Relaxed structures: Fm-3m Pt(111) on Pm-3m Ca3PN(100)

14 cells of Pt(111) on 4 of Ca3PN(100), with [1-21] along [001]; the film is strained by −2.5% and −3.5% in the plane and +4.2% along its normal. The learned potential PET-MAD placed the film on the substrate, for up to three pairs of terminations. DFT then relaxed up to 6 Å on each side of the interface, with the rest of the substrate held and the rest of the film rigid, and the same atoms of each slab alone.

The interface (Ca60N20P20Pt84), relaxed in r2SCAN+rVV10:
184
Lattice="0 4.6974 0 -18.7897 0 0 0 0 50.4" pbc="T T F"
Ca -12.436 4.697 6.626
Ca -3.041 4.697 6.626
N -11.833 2.343 6.72
N -2.438 2.343 6.72
Ca -9.737 2.348 7.09
Ca -0.342 2.348 7.09
P -18.61 0.001 8.897
P -9.216 0.001 8.897
Ca -16.107 2.347 8.911
Ca -12.407 2.346 8.917
Ca -6.713 2.347 8.911
Ca -3.012 2.346 8.917
P -14.129 4.694 9.199
P -4.734 4.694 9.199
Ca -9.404 2.345 11.004
Ca -0.01 2.345 11.004
N -16.419 2.346 11.175
N -11.75 2.347 11.22
N -7.024 2.346 11.175
N -2.355 2.347 11.22
Ca -16.475 4.695 11.201
Ca -11.672 4.695 11.182
Ca -7.08 4.695 11.201
Ca -2.278 4.695 11.182
Ca -14.091 2.343 11.485
Ca -4.696 2.343 11.485
P -14.092 0 13.556
P -9.395 0 13.556
P -4.697 0 13.556
P 0 0 13.556
Ca -16.441 2.349 13.556
Ca -11.744 2.349 13.556
Ca -7.046 2.349 13.556
Ca -2.349 2.349 13.556
Ca -16.441 0 15.905
Ca -11.744 0 15.905
Ca -7.046 0 15.905
Ca -2.349 0 15.905
N -16.441 2.349 15.905
Ca -14.092 2.349 15.905
N -11.744 2.349 15.905
Ca -9.395 2.349 15.905
N -7.046 2.349 15.905
Ca -4.697 2.349 15.905
N -2.349 2.349 15.905
Ca 0 2.349 15.905
P -14.092 0 18.253
P -9.395 0 18.253
P -4.697 0 18.253
P 0 0 18.253
Ca -16.441 2.349 18.253
Ca -11.744 2.349 18.253
Ca -7.046 2.349 18.253
Ca -2.349 2.349 18.253
Ca -16.441 0 20.602
Ca -11.744 0 20.602
Ca -7.046 0 20.602
Ca -2.349 0 20.602
N -16.441 2.349 20.602
Ca -14.092 2.349 20.602
N -11.744 2.349 20.602
Ca -9.395 2.349 20.602
N -7.046 2.349 20.602
Ca -4.697 2.349 20.602
N -2.349 2.349 20.602
Ca 0 2.349 20.602
P -14.092 0 22.951
P -9.395 0 22.951
P -4.697 0 22.951
P 0 0 22.951
Ca -16.441 2.349 22.951
Ca -11.744 2.349 22.951
Ca -7.046 2.349 22.951
Ca -2.349 2.349 22.951
N -16.438 2.344 25.2
N -7.043 2.345 25.247
Ca -16.435 4.693 25.18
Ca -7.03 4.694 25.197
Ca -14.018 2.345 25.348
N -11.722 2.345 25.305
Ca -9.44 2.345 25.282
Ca -4.637 2.346 25.303
N -2.356 2.346 25.294
Ca -0.069 2.345 25.33
Ca -11.736 4.694 25.895
Ca -2.349 4.694 25.914
Ca -16.458 2.34 27.443
P -4.966 4.693 27.444
Ca -7.042 2.342 27.496
P -18.54 4.69 27.462
P -14.333 4.689 27.456
P -9.108 4.69 27.477
Ca -10.105 2.341 29.07
Ca -4.179 2.344 29.173
Ca -13.935 2.338 29.386
Ca -0.246 2.337 29.384
Ca -16.446 4.684 29.549
Ca -7.002 4.688 29.604
N -16.403 2.332 29.695
N -6.671 2.344 30.033
Pt -8.195 2.288 31.458
Pt -9.546 4.646 31.595
Pt -16.269 2.337 31.714
Pt -10.898 2.325 31.735
Pt -5.518 2.302 31.736
Pt -2.807 2.323 31.697
Pt -4.181 4.657 31.725
Pt -12.216 4.678 31.781
Pt -1.499 4.679 31.798
Pt -14.866 4.679 31.999
Pt -13.53 2.328 32.121
Pt -0.182 2.331 32.146
Pt -17.636 4.682 32.116
Pt -6.894 4.665 32.3
Pt -9.421 1.538 33.991
Pt -4.157 1.52 34.116
Pt -10.793 3.888 34.156
Pt -2.807 3.859 34.191
Pt -14.852 1.517 34.35
Pt -12.1 1.525 34.312
Pt -1.5 1.503 34.348
Pt -16.188 3.849 34.299
Pt -5.444 3.853 34.346
Pt -17.543 1.53 34.376
Pt -6.809 1.532 34.441
Pt -13.464 3.89 34.372
Pt -8.185 3.852 34.401
Pt -0.139 3.879 34.422
Pt -10.784 0.669 36.575
Pt -2.767 0.671 36.62
Pt -9.477 3.004 36.612
Pt -4.088 3.008 36.596
Pt -16.162 0.689 36.675
Pt -13.463 0.702 36.696
Pt -8.14 0.689 36.703
Pt -5.419 0.682 36.688
Pt -0.076 0.703 36.717
Pt -17.505 3.043 36.684
Pt -14.822 3.045 36.671
Pt -12.124 3.043 36.665
Pt -6.777 3.044 36.726
Pt -1.428 3.042 36.688
Pt -16.161 2.229 39.01
Pt -13.476 2.229 39.01
Pt -10.792 2.229 39.01
Pt -8.108 2.229 39.01
Pt -5.424 2.229 39.01
Pt -2.74 2.229 39.01
Pt -0.055 2.229 39.01
Pt -17.503 4.578 39.01
Pt -14.819 4.578 39.01
Pt -12.134 4.578 39.01
Pt -9.45 4.578 39.01
Pt -6.766 4.578 39.01
Pt -4.082 4.578 39.01
Pt -1.397 4.578 39.01
Pt -17.503 1.447 41.362
Pt -14.819 1.447 41.362
Pt -12.135 1.447 41.362
Pt -9.45 1.447 41.362
Pt -6.766 1.447 41.362
Pt -4.082 1.447 41.362
Pt -1.398 1.447 41.362
Pt -16.161 3.796 41.362
Pt -13.477 3.796 41.362
Pt -10.792 3.796 41.362
Pt -8.108 3.796 41.362
Pt -5.424 3.796 41.362
Pt -2.74 3.796 41.362
Pt -0.056 3.796 41.362
Pt -16.163 0.671 43.759
Pt -13.479 0.671 43.759
Pt -10.794 0.671 43.759
Pt -8.11 0.671 43.759
Pt -5.426 0.671 43.759
Pt -2.742 0.671 43.759
Pt -0.057 0.671 43.759
Pt -17.505 3.02 43.759
Pt -14.821 3.02 43.759
Pt -12.136 3.02 43.759
Pt -9.452 3.02 43.759
Pt -6.768 3.02 43.759
Pt -4.084 3.02 43.759
Pt -1.399 3.02 43.759

The strained slab of Fm-3m Pt(111) alone (Pt84), relaxed in r2SCAN+rVV10:
84
Lattice="0 4.6974 0 -18.7897 0 0 0 0 25.6" pbc="T T F"
Pt -16.174 0.714 6.893
Pt -13.49 0.714 6.892
Pt -10.806 0.714 6.892
Pt -8.122 0.714 6.893
Pt -5.437 0.714 6.893
Pt -2.753 0.714 6.893
Pt -0.069 0.714 6.893
Pt -17.517 3.063 6.893
Pt -14.832 3.063 6.893
Pt -12.148 3.063 6.892
Pt -9.464 3.063 6.893
Pt -6.779 3.063 6.892
Pt -4.095 3.063 6.893
Pt -1.411 3.063 6.893
Pt -18.455 2.025 9.283
Pt -15.771 2.025 9.283
Pt -13.087 2.025 9.283
Pt -10.402 2.025 9.283
Pt -7.718 2.025 9.283
Pt -5.034 2.025 9.283
Pt -2.35 2.025 9.283
Pt -17.113 4.374 9.283
Pt -14.429 4.374 9.283
Pt -11.745 4.374 9.283
Pt -9.06 4.374 9.283
Pt -6.376 4.374 9.283
Pt -3.692 4.374 9.283
Pt -1.008 4.374 9.283
Pt -16.551 0.904 11.643
Pt -13.867 0.904 11.643
Pt -11.183 0.904 11.643
Pt -8.498 0.904 11.643
Pt -5.814 0.904 11.642
Pt -3.13 0.904 11.643
Pt -0.446 0.904 11.643
Pt -17.893 3.253 11.643
Pt -15.209 3.253 11.643
Pt -12.525 3.253 11.642
Pt -9.84 3.253 11.643
Pt -7.156 3.253 11.642
Pt -4.472 3.253 11.643
Pt -1.788 3.253 11.643
Pt -18.746 2.181 14.012
Pt -16.062 2.181 14.012
Pt -13.378 2.181 14.012
Pt -10.693 2.181 14.012
Pt -8.009 2.181 14.012
Pt -5.325 2.181 14.012
Pt -2.641 2.181 14.012
Pt -17.404 4.529 14.012
Pt -14.72 4.529 14.012
Pt -12.036 4.529 14.012
Pt -9.351 4.529 14.012
Pt -6.667 4.529 14.012
Pt -3.983 4.529 14.012
Pt -1.298 4.529 14.012
Pt -17.404 1.399 16.364
Pt -14.72 1.399 16.364
Pt -12.036 1.399 16.364
Pt -9.351 1.399 16.364
Pt -6.667 1.399 16.364
Pt -3.983 1.399 16.364
Pt -1.299 1.399 16.364
Pt -18.746 3.747 16.364
Pt -16.062 3.747 16.364
Pt -13.378 3.747 16.364
Pt -10.694 3.747 16.364
Pt -8.009 3.747 16.364
Pt -5.325 3.747 16.364
Pt -2.641 3.747 16.364
Pt -18.748 0.623 18.761
Pt -16.064 0.623 18.761
Pt -13.38 0.623 18.761
Pt -10.695 0.623 18.761
Pt -8.011 0.623 18.761
Pt -5.327 0.623 18.761
Pt -2.643 0.623 18.761
Pt -17.406 2.971 18.761
Pt -14.722 2.971 18.761
Pt -12.038 2.971 18.761
Pt -9.353 2.971 18.761
Pt -6.669 2.971 18.761
Pt -3.985 2.971 18.761
Pt -1.301 2.971 18.761

The interface (Ca60N20P20Pt84), relaxed in r2SCAN+rVV10:
184
Lattice="0 4.6974 0 -18.7897 0 0 0 0 50.4" pbc="T T F"
Ca -11.387 2.349 6.652
Ca -1.992 2.349 6.652
P -9.782 4.691 7.016
P -0.387 4.691 7.016
Ca -16.554 4.694 8.295
Ca -7.16 4.694 8.295
Ca -18.685 2.343 8.772
Ca -9.29 2.343 8.772
N -16.365 2.348 8.942
N -11.901 2.345 8.907
N -6.971 2.348 8.942
N -2.506 2.345 8.907
Ca -11.622 4.695 9.174
Ca -2.227 4.695 9.174
Ca -14.142 2.348 9.504
Ca -4.748 2.348 9.504
Ca -16.658 2.348 11.25
Ca -7.264 2.348 11.25
Ca -11.607 2.346 11.348
Ca -2.212 2.346 11.348
P -13.99 0.002 11.426
P -4.595 0.002 11.426
P -9.451 0.003 11.454
P -0.056 0.003 11.454
Ca -16.441 0 13.652
Ca -11.744 0 13.652
Ca -7.046 0 13.652
Ca -2.349 0 13.652
N -16.441 2.349 13.652
Ca -14.092 2.349 13.652
N -11.744 2.349 13.652
Ca -9.395 2.349 13.652
N -7.046 2.349 13.652
Ca -4.697 2.349 13.652
N -2.349 2.349 13.652
Ca 0 2.349 13.652
P -14.092 0 16.001
P -9.395 0 16.001
P -4.697 0 16.001
P 0 0 16.001
Ca -16.441 2.349 16.001
Ca -11.744 2.349 16.001
Ca -7.046 2.349 16.001
Ca -2.349 2.349 16.001
Ca -16.441 0 18.35
Ca -11.744 0 18.35
Ca -7.046 0 18.35
Ca -2.349 0 18.35
N -16.441 2.349 18.35
Ca -14.092 2.349 18.35
N -11.744 2.349 18.35
Ca -9.395 2.349 18.35
N -7.046 2.349 18.35
Ca -4.697 2.349 18.35
N -2.349 2.349 18.35
Ca 0 2.349 18.35
P -14.092 0 20.698
P -9.395 0 20.698
P -4.697 0 20.698
P 0 0 20.698
Ca -16.441 2.349 20.698
Ca -11.744 2.349 20.698
Ca -7.046 2.349 20.698
Ca -2.349 2.349 20.698
Ca -16.441 0 23.047
Ca -11.744 0 23.047
Ca -7.046 0 23.047
Ca -2.349 0 23.047
N -16.441 2.349 23.047
Ca -14.092 2.349 23.047
N -11.744 2.349 23.047
Ca -9.395 2.349 23.047
N -7.046 2.349 23.047
Ca -4.697 2.349 23.047
N -2.349 2.349 23.047
Ca 0 2.349 23.047
P -18.579 0.008 25.22
P -14.173 0.019 25.178
P -9.189 0 25.221
P -4.788 4.684 25.18
Ca -6.774 2.301 25.326
Ca -16.159 2.402 25.315
Ca -12.274 2.367 25.632
Ca -2.901 2.338 25.659
Ca -0.086 2.347 26.871
Ca -9.482 2.361 26.872
Ca -16.216 0.083 27.373
Ca -6.792 4.623 27.418
N -16.652 2.436 27.648
N -7.267 2.273 27.684
N -2.199 2.315 27.912
N -11.602 2.401 27.892
Ca -11.295 0.097 28.881
Ca -13.707 2.535 28.865
Ca -1.832 4.613 28.909
Ca -4.259 2.153 28.954
Ca -7.985 2.211 29.809
Ca -17.272 2.512 29.791
P -15.096 0.249 30.183
P -5.605 4.435 30.261
Pt -13.349 1.07 31.448
Pt -12.044 3.429 31.543
Pt -10.683 1.138 31.597
Pt -2.635 1.179 31.576
Pt -3.925 3.534 31.569
Pt -1.271 3.495 31.616
Pt -0.023 1.129 31.809
Pt -14.736 3.378 31.78
Pt -5.349 1.264 31.909
Pt -9.466 3.512 31.927
Pt -6.756 3.531 32.042
Pt -16.13 1.091 32.08
Pt -8.122 1.115 32.282
Pt -17.508 3.498 32.297
Pt -12.171 0.341 34.002
Pt -2.77 2.712 34.026
Pt -13.492 2.675 34.101
Pt -1.432 0.34 34.182
Pt -4.067 0.351 34.207
Pt -10.85 2.684 34.211
Pt -14.787 0.321 34.345
Pt -5.399 2.692 34.303
Pt -9.542 0.347 34.406
Pt -16.136 2.685 34.428
Pt -8.133 2.742 34.413
Pt -0.134 2.685 34.382
Pt -17.532 0.387 34.454
Pt -6.743 0.363 34.454
Pt -12.162 1.874 36.532
Pt -4.091 1.882 36.612
Pt -1.45 1.885 36.612
Pt -13.478 4.222 36.594
Pt -10.846 4.242 36.637
Pt -2.765 4.223 36.556
Pt -17.535 1.907 36.726
Pt -14.809 1.889 36.682
Pt -9.501 1.907 36.694
Pt -6.777 1.909 36.713
Pt -16.167 4.25 36.721
Pt -5.421 4.239 36.689
Pt -8.143 4.254 36.718
Pt -0.108 4.253 36.692
Pt -16.192 1.105 39.005
Pt -13.508 1.105 39.005
Pt -10.823 1.105 39.005
Pt -8.139 1.105 39.005
Pt -5.455 1.105 39.005
Pt -2.771 1.105 39.005
Pt -0.087 1.105 39.005
Pt -17.534 3.454 39.005
Pt -14.85 3.454 39.005
Pt -12.165 3.454 39.005
Pt -9.481 3.454 39.005
Pt -6.797 3.454 39.005
Pt -4.113 3.454 39.005
Pt -1.429 3.454 39.005
Pt -17.534 0.323 41.358
Pt -14.85 0.323 41.358
Pt -12.166 0.323 41.358
Pt -9.482 0.323 41.358
Pt -6.797 0.323 41.358
Pt -4.113 0.323 41.358
Pt -1.429 0.323 41.358
Pt -16.192 2.672 41.358
Pt -13.508 2.672 41.358
Pt -10.824 2.672 41.358
Pt -8.139 2.672 41.358
Pt -5.455 2.672 41.358
Pt -2.771 2.672 41.358
Pt -0.087 2.672 41.358
Pt -17.536 1.896 43.755
Pt -14.852 1.896 43.755
Pt -12.168 1.896 43.755
Pt -9.483 1.896 43.755
Pt -6.799 1.896 43.755
Pt -4.115 1.896 43.755
Pt -1.431 1.896 43.755
Pt -16.194 4.245 43.755
Pt -13.51 4.245 43.755
Pt -10.825 4.245 43.755
Pt -8.141 4.245 43.755
Pt -5.457 4.245 43.755
Pt -2.773 4.245 43.755
Pt -0.089 4.245 43.755
